Relaxed structures: amorphous SiO2/HfO2 with an oxide layer of 50% Bi and 50% Ta

Each slab has the added oxide between SiO2 below and HfO2 above. Learned potentials melted, quenched and relaxed it. DFT then relaxed only its middle, for up to 12 steps.

A slab (Bi4Hf24O112Si24Ta4), relaxed in r2SCAN:
168
Lattice="10.5 0 0 0 10.5 0 0 0 30" pbc="T T F"
O 7.251 0.693 5.399
O 0.292 7.362 5.43
O 4.544 0.043 5.483
O 9.718 9.804 5.515
O 3.735 7.748 5.624
O 1.915 9.595 5.555
O 0.119 4.393 5.848
O 5.562 2.706 5.873
Si 5.759 1.071 6.036
Si 0.486 8.895 6
Si 3.477 9.357 6.005
Si 8.717 0.44 6.131
O 9.642 1.796 6.13
O 4.323 5.068 6.13
Si 0.344 5.976 6.327
Si 3.5 6.407 6.586
Si 5.507 4.121 6.745
Si 10.071 3.192 6.842
O 1.92 6.02 6.804
O 6.832 5.11 6.876
O 9.479 6.137 7.256
O 5.866 0.78 7.633
O 8.721 3.647 7.607
O 0.529 8.757 7.634
O 3.595 9.379 7.634
O 8.28 10.356 7.603
Si 8.234 5.179 7.744
O 4.152 6.838 8.013
O 6.113 8.684 8.019
O 0.654 3.058 8.058
O 5.189 3.599 8.253
Si 6.819 10.139 8.286
Si 4.563 8.34 8.438
O 0.574 0.648 8.63
Si 0.458 9.596 9.006
O 7.631 5.772 9.126
Si 0.901 2.081 9.297
Si 5.56 3.213 9.72
O 2.436 2.206 9.841
O 1.831 9.235 9.837
O 6.895 10.448 9.873
O 7.049 2.633 9.966
O 4.549 8.505 10.047
O 9.771 9.13 9.995
O 4.919 1.758 10.449
O 10.407 2.438 10.521
O 4.95 4.335 10.646
O 9.468 4.962 10.556
Si 8.187 5.922 10.647
Si 6.655 1.243 10.78
Si 3.333 1.788 11.117
O 8.398 7.422 11.17
Si 10.218 3.818 11.411
Si 2.035 9.531 11.418
O 2.988 0.332 11.623
Si 4.533 8.153 11.645
Si 9.801 8.593 11.601
O 7.067 5.362 11.71
O 1.144 4.387 11.818
O 4.673 6.547 11.842
Si 5.483 5.177 11.918
O 0.137 7.275 12.137
O 2.96 8.378 12.105
O 0.591 9.753 12.064
O 7.097 1.222 12.265
O 3.336 2.785 12.346
O 9.231 3.395 12.618
O 5.571 8.894 12.587
O 8.748 9.315 12.659
Bi 1.62 6.076 12.982
Bi 9.06 1.206 13.292
O 5.147 4.41 13.282
Bi 7.452 7.785 13.419
Si 4.064 3.261 13.736
O 4.875 1.991 14.296
O 0.159 2.532 14.546
O 8.425 5.705 14.478
O 7.983 2.475 14.709
O 2.983 3.905 14.732
O 0.504 5.247 14.654
Ta 9.27 3.999 14.752
O 5.463 6.899 14.994
O 2.57 7.135 15.291
O 8.634 8.27 15.341
Ta 4.092 8.037 15.652
Bi 1.541 1.595 15.78
Hf 6.163 1.861 15.771
O 10.316 0.155 15.89
O 7.328 0.162 16.043
O 3.919 9.89 16.12
O 6.289 3.757 16.225
Hf 1.901 4.95 16.288
Hf 9.157 6.537 16.375
O 9.244 4.389 16.527
Hf 5.653 5.503 16.573
Ta 8.905 9.797 16.695
O 1.384 3.218 17.022
O 4.66 1.641 17.105
O 3.715 5.295 17.106
O 0.598 6.322 17.124
O 7.28 6.527 17.223
O 4.57 7.569 17.348
Si 4.1 0.206 17.589
O 9.45 8.117 17.709
O 2.644 0.134 18.35
O 8.972 0.155 18.382
O 5.285 10.064 18.476
O 5.64 5.261 18.777
O 2.025 5.291 18.951
Hf 3.796 6.519 18.993
O 9.095 5.781 19.068
Hf 0.422 6.899 19.112
Hf 7.191 6.789 19.264
O 2.383 7.901 19.343
O 5.336 7.629 19.864
O 7.696 8.529 19.984
O 7.406 3.197 20.056
O 0.127 8.603 20.084
Hf 2.026 9.817 20.142
O 3.688 3.123 20.193
O 0.427 3.23 20.197
Hf 9.126 10.009 20.245
Hf 5.752 9.591 20.311
Hf 5.621 4.016 20.383
Ta 2.079 4.109 20.426
Hf 9.107 4.221 20.36
O 7.304 0.362 20.848
O 0.43 0.454 20.791
O 3.816 5.54 20.824
O 3.865 10.414 20.823
O 7.264 5.559 20.866
O 0.431 5.676 20.854
O 5.603 4.379 22.45
O 2.105 9.632 22.449
O 9.101 9.631 22.448
O 2.104 4.381 22.452
O 9.101 4.382 22.453
O 5.602 9.628 22.451
O 2.104 1.658 22.645
O 5.603 1.655 22.645
O 9.102 1.657 22.644
O 2.102 6.907 22.643
O 5.603 6.904 22.645
O 9.102 6.906 22.644
Hf 0.352 0.544 22.932
Hf 3.852 0.541 22.936
Hf 7.352 0.541 22.935
Hf 0.351 5.792 22.936
Hf 3.851 5.79 22.933
Hf 7.351 5.79 22.936
Hf 2.104 3.127 24.036
Hf 5.603 3.126 24.034
Hf 9.103 3.126 24.035
Hf 2.103 8.377 24.032
Hf 5.603 8.374 24.034
Hf 9.103 8.377 24.032
O 0.352 4.42 24.409
O 3.853 4.418 24.407
O 7.35 4.417 24.408
O 0.352 9.67 24.401
O 3.852 9.667 24.408
O 7.353 9.668 24.407
O 0.352 1.978 24.46
O 3.853 1.977 24.462
O 7.353 1.976 24.461
O 0.352 7.229 24.46
O 3.852 7.226 24.458
O 7.353 7.226 24.461

A slab (Bi4Hf24O112Si24Ta4), relaxed in r2SCAN:
168
Lattice="10.5 0 0 0 10.5 0 0 0 30" pbc="T T F"
O 6.674 5.241 5.376
O 9.338 4.465 5.516
O 5.724 2.921 5.62
O 8.583 6.984 5.605
O 5.652 0.36 5.75
O 3.814 4.537 5.831
O 0.122 8.522 5.848
O 7.84 9.416 5.844
O 0.932 2.723 5.893
Si 8.158 5.497 6.005
O 5.369 8.294 5.996
O 1.144 0.239 6.09
Si 5.435 4.437 6.075
O 3.397 1.702 6.183
O 3.029 6.829 6.212
Si 9.041 8.372 6.262
Si 5.002 1.686 6.366
Si 6.322 9.556 6.41
Si 0.051 3.935 6.47
Si 1.845 1.586 6.593
O 1.177 5.092 6.692
O 2.973 9.179 6.737
Si 1.333 9.261 6.694
Si 2.759 5.348 6.794
Si 4.019 7.942 6.828
O 5.596 4.886 7.637
O 8.157 5.403 7.633
O 5.412 1.902 7.911
O 9.838 3.473 7.865
O 8.956 8.503 7.884
O 6.14 9.698 8.028
O 1.737 1.59 8.213
O 4.577 7.365 8.264
O 0.969 8.95 8.251
O 3.217 5.222 8.376
Si 8.679 4.283 8.683
Si 4.744 5.787 8.69
O 9.903 0.354 8.946
Si 9.995 9.21 8.896
O 7.448 3.324 9.142
Si 6.186 2.306 9.278
Si 0.671 1.308 9.427
Si 6.213 9.853 9.678
O 6.655 0.92 9.941
O 9.307 4.877 10.037
O 0.163 2.646 10.175
O 5.345 5.62 10.157
O 9.894 8.39 10.273
O 4.811 9.461 10.316
O 5.263 3.023 10.437
O 7.431 9.111 10.525
O 1.361 0.46 10.62
Si 10.364 4.032 10.953
O 2.841 6.985 10.973
O 1.165 4.925 11.144
Si 5.08 4.425 11.214
Si 8.799 8.882 11.36
Si 2.408 5.7 11.819
O 3.6 4.514 11.852
Bi 3.697 8.606 11.991
O 9.55 10.213 11.96
Si 0.724 10.416 12.021
O 9.682 3.7 12.395
O 1.568 9.153 12.442
O 6.172 4.604 12.465
O 8.601 7.804 12.545
Bi 8.017 2.678 12.936
O 4.858 6.881 12.893
O 0.753 1.165 13.109
O 2.099 6.002 13.391
Si 5.795 5.833 13.577
Si 8.552 7.172 14.026
O 9.514 5.918 14.319
O 7.058 6.569 14.263
Si 0.126 0.912 14.577
O 8.985 1.211 14.573
Bi 2.807 4.563 14.716
O 7.95 3.587 14.819
O 5.106 5.048 14.866
O 0.516 9.873 14.955
O 5.941 1.309 15.217
O 8.86 8.28 15.19
O 0.789 1.843 15.685
Hf 9.296 4.897 16.007
Ta 7.625 1.863 16.084
O 0.856 4.433 16.236
Ta 10.441 8.642 16.245
O 3.125 6.016 16.296
O 3.671 10.367 16.417
O 3.339 2.709 16.572
Ta 4.729 1.501 16.729
Bi 5.369 6.228 16.771
O 10.361 6.73 16.82
O 8.912 3.033 17.023
O 7.859 5.774 17.135
O 1.8 8.412 17.15
O 7.862 0.412 17.202
O 6.296 2.577 17.329
Hf 1.39 2.583 17.395
Hf 1.593 5.973 17.571
O 10.007 9.754 17.562
Ta 2.946 9.662 18.045
O 4.886 4.907 18.24
O 2.205 0.991 18.426
O 4.788 0.713 18.486
O 1.902 4.223 18.55
O 4.223 8.376 18.552
O 10.366 1.737 18.734
O 9.894 4.729 18.724
Hf 8.514 10.131 19.01
Hf 8.673 2.996 19.087
Hf 8.422 6.202 19.065
O 9.123 8.107 19.16
O 1.434 6.592 19.528
O 6.58 6.767 19.544
O 7.638 1.417 19.771
O 7.438 4.421 19.767
O 1.775 9.503 19.8
O 6.786 9.546 19.781
Hf 5.484 4.794 20.101
Hf 5.327 8.178 20.247
Hf 5.693 1.022 20.25
Hf 1.022 1.05 20.253
Hf 0.77 4.494 20.316
Hf 0.333 8.107 20.308
O 4.915 2.885 20.621
O 1.8 2.791 20.658
O 9.862 10.09 20.66
O 9.74 3.109 20.796
O 9.747 6.317 20.821
O 4.399 6.396 20.808
O 4.462 9.986 20.835
O 0.478 1.171 22.413
O 5.727 1.163 22.409
O 0.472 4.68 22.41
O 5.721 4.666 22.404
O 0.48 8.185 22.42
O 5.728 8.161 22.412
O 3.197 1.169 22.605
O 8.447 1.17 22.609
O 3.191 4.669 22.596
O 8.444 4.675 22.603
O 3.198 8.172 22.608
O 8.45 8.174 22.616
Hf 4.308 2.92 22.886
Hf 9.557 2.924 22.89
Hf 4.311 6.418 22.887
Hf 9.562 6.424 22.899
Hf 4.313 9.92 22.892
Hf 9.566 9.924 22.904
Hf 1.724 1.173 23.998
Hf 6.973 1.167 23.997
Hf 1.724 4.673 23.993
Hf 6.969 4.668 23.992
Hf 1.729 8.174 24.003
Hf 6.975 8.167 24
O 0.423 2.932 24.364
O 2.867 2.923 24.415
O 5.672 2.919 24.362
O 8.114 2.921 24.415
O 0.431 6.428 24.373
O 2.873 6.418 24.414
O 5.676 6.412 24.365
O 8.119 6.417 24.424
O 0.429 9.932 24.384
O 2.873 9.924 24.421
O 5.678 9.916 24.37
O 8.119 9.921 24.426

A slab (Bi4Hf24O112Si24Ta4), relaxed in r2SCAN:
168
Lattice="10.5 0 0 0 10.5 0 0 0 30" pbc="T T F"
O 9.456 5.36 5.389
O 6.75 5.894 5.41
O 4.896 7.964 5.384
O 4.37 0.25 5.685
O 0.571 7.324 5.685
O 1.628 4.806 5.771
O 4.18 5.397 5.843
O 2.514 9.02 5.786
Si 5.356 6.507 6.004
O 3.513 2.834 6.13
Si 0.357 5.767 6.124
Si 4.083 9.208 6.109
O 0.042 10.028 6.139
O 6.089 2.103 6.152
Si 8.049 5.33 6.215
Si 1.043 8.726 6.345
Si 3.06 4.377 6.444
Si 4.574 1.642 6.503
O 7.927 3.803 6.724
O 8.487 1.21 6.921
Si 7.349 2.369 7.132
Si 9.803 0.37 7.343
O 8.207 6.273 7.536
O 5.62 6.753 7.586
O 0.142 5.611 7.745
O 4.476 9.098 7.69
O 1.114 8.47 7.938
O 0.369 1.413 8.048
O 4.504 1.344 8.108
O 2.906 4.525 8.067
Si 4.758 7.742 8.524
O 9.441 9.755 8.472
Si 9.351 6.058 8.65
O 6.78 2.412 8.668
O 3.315 7.041 8.69
Si 0.017 8.71 9.095
Si 5.501 1.622 9.331
Si 2.824 5.61 9.29
O 9.649 7.409 9.476
Si 0.901 1.694 9.572
O 8.924 4.946 9.72
O 1.701 3.119 9.887
O 5.615 7.81 9.872
O 6.013 0.281 10.088
O 2.269 0.875 10.055
O 1.477 5.98 10.157
O 4.526 2.444 10.347
O 3.905 5.131 10.424
O 0.8 9.281 10.359
O 10.187 1.521 10.649
Si 2.939 2.264 10.652
Si 8.623 5.202 11.296
Si 6.21 7.393 11.311
O 7.509 6.427 11.395
Si 6.515 10.403 11.592
O 8.004 0.536 11.706
Si 1.064 6.161 11.736
O 7.909 3.888 11.858
O 6.635 8.816 11.941
Si 9.535 0.921 12.006
Si 3.986 5.447 12.014
O 10.092 5.497 11.983
Si 1.137 9.247 11.957
O 2.713 2.494 12.226
O 4.967 6.758 12.187
O 0.94 7.669 12.294
O 2.409 5.573 12.538
O 2.498 9.82 12.547
O 10.398 10.162 12.574
O 5.544 0.542 12.688
O 4.596 4.278 12.923
O 9.447 1.941 13.304
Bi 7.38 2.856 13.538
Ta 3.249 3.16 13.955
Bi 4.166 10.072 14.032
O 4.008 1.625 14.499
O 1.534 3.03 14.697
O 7.756 4.434 14.78
Bi 0.467 1.227 14.977
Bi 6.848 6.236 15.12
O 8.726 7.232 15.064
O 4.095 4.189 15.458
O 5.806 10.315 15.713
O 2.428 10.426 15.914
O 0.394 8.734 16.102
Si 9.344 8.24 16.166
O 8.466 9.619 16.239
O 9.893 1.884 16.656
O 6.045 5.386 17.043
O 6.326 7.876 17.123
Ta 6.723 9.672 17.099
Ta 4.668 3.92 17.196
Ta 1.905 9.245 17.243
O 2.955 7.718 17.333
O 5.922 2.595 17.554
O 9.197 7.497 17.583
O 3.097 2.987 17.789
Hf 9.687 1.528 18.522
O 0.782 0.224 18.605
O 3.098 10.148 18.64
O 5.611 10.27 18.576
O 8.038 0.198 18.694
Hf 6.203 6.588 18.793
O 4.376 5.096 18.856
O 1.003 8.186 18.889
O 8.03 5.549 18.977
O 0.976 5.718 19.056
Hf 2.469 1.677 19.176
Hf 6.393 1.606 19.292
Hf 9.698 6.839 19.295
Hf 2.732 6.976 19.307
O 0.581 2.747 19.372
O 8.252 2.708 19.379
O 4.69 7.789 19.529
O 4.438 1.86 19.743
O 7.454 7.97 19.662
Hf 4.315 9.684 20.224
Hf 1.066 4.35 20.501
Hf 7.825 4.325 20.518
Hf 0.953 9.542 20.46
Hf 8.105 9.575 20.525
Hf 4.435 3.925 20.612
O 2.615 3.075 20.742
O 9.779 8.29 20.72
O 6.252 3.03 20.8
O 6.144 5.547 20.844
O 2.648 8.371 20.755
O 6.286 0.127 20.949
O 9.743 0.365 20.874
O 9.695 5.289 20.95
O 2.773 5.574 20.936
O 2.56 0.397 20.958
O 0.949 4.4 22.607
O 4.456 4.401 22.609
O 7.95 4.397 22.611
O 0.949 9.65 22.607
O 7.95 9.648 22.611
O 4.459 9.65 22.608
O 0.949 1.674 22.8
O 4.451 1.675 22.801
O 7.948 1.673 22.807
O 0.951 6.925 22.799
O 4.453 6.925 22.803
O 7.951 6.924 22.805
Hf 2.701 0.561 23.091
Hf 6.2 0.558 23.096
Hf 9.699 0.558 23.093
Hf 2.702 5.811 23.091
Hf 6.202 5.808 23.095
Hf 9.7 5.809 23.093
Hf 0.95 3.145 24.189
Hf 4.451 3.144 24.191
Hf 7.95 3.144 24.194
Hf 0.953 8.395 24.189
Hf 4.455 8.395 24.192
Hf 7.953 8.394 24.194
O 2.699 1.997 24.615
O 6.198 1.994 24.621
O 9.701 1.996 24.618
O 2.7 4.437 24.561
O 6.2 4.435 24.568
O 9.699 4.437 24.565
O 2.702 7.247 24.616
O 6.202 7.244 24.62
O 9.704 7.246 24.617
O 2.702 9.687 24.559
O 6.201 9.685 24.57
O 9.701 9.687 24.566

A slab (Bi4Hf24O112Si24Ta4), relaxed in r2SCAN:
168
Lattice="10.5 0 0 0 10.5 0 0 0 30" pbc="T T F"
O 3.771 7.743 5.407
O 9.585 5.311 5.51
O 9.465 2.635 5.633
O 9.933 0.17 5.685
O 1.26 6.575 5.684
O 5.697 9.625 5.687
O 1.648 9.165 5.784
O 7.476 1.032 6.048
Si 2.315 7.725 6.103
O 9.752 8.157 6.063
Si 10.224 6.617 6.248
O 6.062 6.858 6.178
Si 5.131 8.196 6.194
Si 9.016 1.282 6.401
O 4.958 1.707 6.384
Si 9.757 3.975 6.438
Si 0.182 9.459 6.401
Si 6.038 0.501 6.51
O 5.662 4.224 6.752
O 0.708 3.971 7.155
Si 4.71 3.021 7.322
O 3.136 3.356 7.35
Si 5.891 5.716 7.352
O 8.655 4.036 7.627
O 2.402 7.455 7.713
O 9.818 6.382 7.82
O 4.741 8.423 7.764
O 9.345 1.273 8.022
O 0.458 9.829 7.976
O 6.136 0.165 8.07
Si 1.774 3.389 8.22
O 4.539 5.926 8.243
O 7.151 5.95 8.341
Si 8.667 5.42 8.461
Si 3.788 7.325 8.52
O 1.317 1.88 8.651
Si 0.189 0.711 8.81
O 5.104 2.772 8.866
Si 5.482 0.184 9.517
O 1.921 4.486 9.466
O 3.868 0.548 9.601
O 8.913 4.998 9.977
O 3.188 6.901 10.03
O 0.126 0.472 10.398
Si 5.496 2.749 10.406
O 6.246 1.268 10.497
O 5.19 9.325 10.467
Si 2.227 5.657 10.607
O 6.488 3.898 10.874
O 2.321 9.459 11.017
Si 3.778 10.117 10.957
O 4.05 2.776 11.102
O 0.854 6.341 11.204
Ta 7.746 5.248 11.519
O 8.66 6.969 11.542
Si 0.877 10.035 11.505
O 10.393 8.794 11.569
O 2.937 4.906 11.903
Si 10.205 7.237 11.934
Si 3.095 3.31 12.29
O 4.091 0.279 12.376
O 1.571 2.743 12.38
O 6.417 5.879 12.827
O 1.07 0.274 12.933
Bi 8.036 0.441 12.933
O 8.557 4.538 12.939
O 9.574 1.875 13.205
Si 0.674 1.825 13.421
O 3.904 2.651 13.576
O 10.273 7.205 13.566
Si 4.599 1.148 13.693
O 6.213 1.287 13.694
O 8.504 9.249 14.157
Bi 3.865 8.563 14.437
Ta 7.217 5.25 14.45
Si 9.254 7.919 14.637
O 4.038 0.199 14.909
O 1.153 2.23 14.93
O 8.009 3.651 15.145
O 8.145 6.759 15.077
O 5.677 4.896 15.44
O 1.046 5.12 15.361
O 5.519 8.081 15.573
O 2.54 8.031 15.876
O 9.107 1.116 15.978
O 10.179 8.207 15.951
O 3.42 2.998 16.293
Ta 1.507 3.583 16.343
Hf 1.17 6.748 16.618
Ta 8.461 2.69 16.696
O 6.498 1.86 16.75
Hf 5.29 3.461 16.858
O 10.182 3.427 17.064
O 2.315 5.151 17.401
Hf 6.139 8.343 17.37
Bi 9.753 10.031 17.365
O 7.525 9.797 17.533
Bi 3.042 0.718 17.559
O 7.198 4.176 17.674
O 10.146 6.308 17.884
O 1.781 2.439 18.204
O 4.965 9.744 18.203
O 7.631 7.299 18.428
O 1.418 10.114 18.428
O 8.32 1.781 18.584
O 4.795 1.931 18.569
O 4.825 4.577 18.563
O 1.884 7.422 18.561
Hf 6.489 0.713 18.653
O 4.971 7.09 18.661
Hf 6.67 5.562 19.084
Hf 3.135 5.803 19.112
Si 10.129 5.747 19.374
O 8.782 4.852 19.641
O 0.939 4.865 19.707
O 9.828 9.368 19.73
Hf 1.399 8.752 19.953
O 6.631 9.54 20.114
Hf 1.496 2.945 20.17
Hf 8.286 2.971 20.248
Hf 8.209 8.296 20.192
Hf 4.758 3.09 20.259
Hf 4.744 8.519 20.264
O 3.157 9.605 20.345
O 3.167 4.292 20.437
O 6.52 4.171 20.513
O 10.03 6.934 20.537
O 6.596 1.681 20.563
O 10.139 2.175 20.646
O 3.111 1.813 20.709
O 6.645 6.933 20.748
O 3.243 7.058 20.718
O 1.361 2.949 22.326
O 4.867 2.948 22.32
O 8.365 2.95 22.323
O 1.366 8.2 22.337
O 4.868 8.201 22.337
O 8.369 8.203 22.338
O 1.365 0.422 22.524
O 4.866 0.421 22.523
O 8.366 0.422 22.531
O 1.367 5.674 22.524
O 4.867 5.675 22.52
O 8.366 5.677 22.525
Hf 3.116 1.539 22.807
Hf 6.615 1.537 22.808
Hf 10.115 1.54 22.812
Hf 3.117 6.791 22.817
Hf 6.616 6.792 22.817
Hf 10.117 6.793 22.819
Hf 1.365 4.203 23.91
Hf 4.866 4.202 23.905
Hf 8.364 4.201 23.909
Hf 1.366 9.456 23.919
Hf 4.865 9.456 23.92
Hf 8.366 9.454 23.923
O 3.116 0.106 24.341
O 6.612 0.103 24.344
O 10.117 0.105 24.345
O 3.117 2.91 24.276
O 6.614 2.908 24.277
O 10.112 2.909 24.284
O 6.613 5.349 24.338
O 10.116 5.35 24.338
O 3.117 5.35 24.338
O 3.116 8.162 24.291
O 6.617 8.16 24.292
O 10.119 8.162 24.294

A slab (Bi4Hf24O112Si24Ta4), relaxed in r2SCAN:
168
Lattice="10.5 0 0 0 10.5 0 0 0 30" pbc="T T F"
O 0.125 0.099 5.401
O 0.422 7.996 5.459
O 2.744 9.601 5.608
O 8.546 9.056 5.705
O 8.246 1.367 5.826
Si 1.164 9.407 5.867
O 7.656 3.997 6.01
O 8.871 6.288 5.969
Si 9.131 0.048 6.108
Si 9.46 7.758 6.189
O 6.388 6.367 6.545
O 4.395 0.877 6.558
O 4.925 8.612 6.623
Si 7.702 5.45 6.744
Si 7.792 2.586 6.815
Si 3.871 9.848 6.793
O 3.899 6.18 7.266
Si 5.206 7.167 7.306
O 3.931 3.467 7.369
O 6.352 2.299 7.469
O 1.158 9.436 7.479
Si 4.771 2.083 7.601
O 9.299 10.493 7.738
O 9.624 7.905 7.824
O 8.867 2.793 8.027
Si 3.706 4.853 8.201
Si 10.282 9.322 8.285
O 7.91 5.144 8.35
O 3.472 9.816 8.381
O 2.251 5.004 8.9
O 5.641 7.363 8.871
O 4.45 1.598 9.114
Si 8.786 3.986 9.137
O 4.975 4.55 9.301
Si 4.395 0.046 9.553
O 10.171 4.604 9.579
O 6.001 10.095 9.657
O 10.434 9.552 9.858
Si 1.186 4.813 10.117
O 7.605 3.64 10.248
Si 5.206 7.029 10.388
Si 6.11 4.342 10.463
O 3.65 6.663 10.525
O 1.449 3.458 10.959
O 6.27 5.913 10.966
O 3.684 10.409 10.996
O 1.347 6.045 11.12
Si 6.593 9.476 11.063
Si 10.421 10.454 11.214
O 1.286 0.828 11.264
O 5.458 8.339 11.3
O 7.939 8.557 11.349
O 9.092 0.832 11.431
O 5.7 3.689 11.889
Si 2.831 6.322 11.959
Si 2.685 0.675 12.062
O 6.347 0.092 12.202
O 3.208 2.187 12.378
Si 2.162 3.412 12.402
O 0.167 9.442 12.436
Bi 7.496 1.783 12.606
O 2.961 4.791 12.61
O 2.096 7.575 12.849
Si 8.295 7.852 12.823
O 4.328 6.666 12.863
O 9.79 7.178 13.009
Hf 5.839 5.286 13.307
O 7.303 6.67 13.324
Si 0.601 8.152 13.263
Bi 4.284 8.777 13.517
O 2.696 10.412 13.468
O 1.08 3.209 13.621
O 8.259 9.165 13.813
O 6.812 3.663 14.357
O 6.722 1.089 14.802
O 0.746 8.452 14.842
O 4.909 5.399 14.984
O 5.952 8.466 15.09
Si 1.053 3.279 15.248
Si 6.496 2.576 15.546
Ta 7.695 9.64 15.576
O 3.527 8.505 15.692
O 10.099 3.674 15.842
O 2.388 3.977 15.794
O 1.109 1.784 15.982
O 9.027 0.375 16.1
O 5.033 2.888 16.24
Bi 8.954 6.018 16.159
Bi 3 0.846 16.325
Ta 1.702 7.936 16.475
O 8.306 8.185 16.514
Hf 4.082 4.735 16.568
O 0.384 6.405 16.616
O 7.537 2.685 16.809
Ta 5.19 8.222 16.89
O 1.636 9.851 16.944
O 2.89 6.441 16.963
Hf 9.691 1.98 17.134
O 6.266 9.867 17.083
O 5.781 6.437 17.241
O 8.613 5.932 18.281
O 3.923 8.517 18.331
O 3.083 0.959 18.496
O 9.166 3.447 18.512
O 1.296 7.991 18.49
O 8.335 0.982 18.639
O 3.56 4.703 18.649
O 0.35 1.191 18.652
O 5.754 1.241 18.727
Hf 7.134 2.72 18.933
O 6.267 4.537 18.855
Hf 2.047 6.124 18.928
O 6.409 8.184 18.954
Ta 6.891 6.345 19.092
Hf 1.624 10.003 19.065
Hf 6.873 10.131 19.125
O 0.719 4.998 19.743
Hf 9.384 4.662 20.096
Hf 4.25 1.23 20.204
Hf 9.591 0.864 20.326
Hf 4.469 8.23 20.315
Hf 4.559 4.401 20.364
O 5.424 6.367 20.424
O 5.689 2.797 20.54
O 0.336 9.928 20.515
O 5.468 9.993 20.541
O 8.035 6.154 20.647
O 2.927 6.68 20.579
O 2.996 9.871 20.623
O 3.137 2.902 20.727
O 8.387 2.863 20.701
O 8.122 10.055 20.694
O 4.133 1.154 22.363
O 9.385 1.155 22.375
O 4.133 4.661 22.369
O 9.384 4.658 22.376
O 4.132 8.154 22.366
O 9.385 8.152 22.375
O 1.606 1.154 22.561
O 6.857 1.155 22.565
O 1.603 4.658 22.556
O 6.859 4.656 22.566
O 1.603 8.151 22.562
O 6.857 8.155 22.568
Hf 2.722 2.907 22.843
Hf 2.723 6.405 22.848
Hf 2.721 9.903 22.845
Hf 7.975 2.905 22.856
Hf 7.975 6.407 22.859
Hf 7.973 9.905 22.858
Hf 5.383 1.154 23.95
Hf 0.14 1.153 23.956
Hf 0.141 4.654 23.957
Hf 5.387 4.655 23.953
Hf 0.138 8.152 23.96
Hf 5.383 8.155 23.954
O 4.09 2.906 24.317
O 9.345 2.905 24.33
O 4.089 6.414 24.327
O 9.342 6.411 24.336
O 4.09 9.906 24.318
O 9.346 9.906 24.329
O 1.288 2.907 24.373
O 6.532 2.905 24.377
O 1.287 6.4 24.38
O 6.531 6.403 24.381
O 1.288 9.902 24.378
O 6.532 9.905 24.381
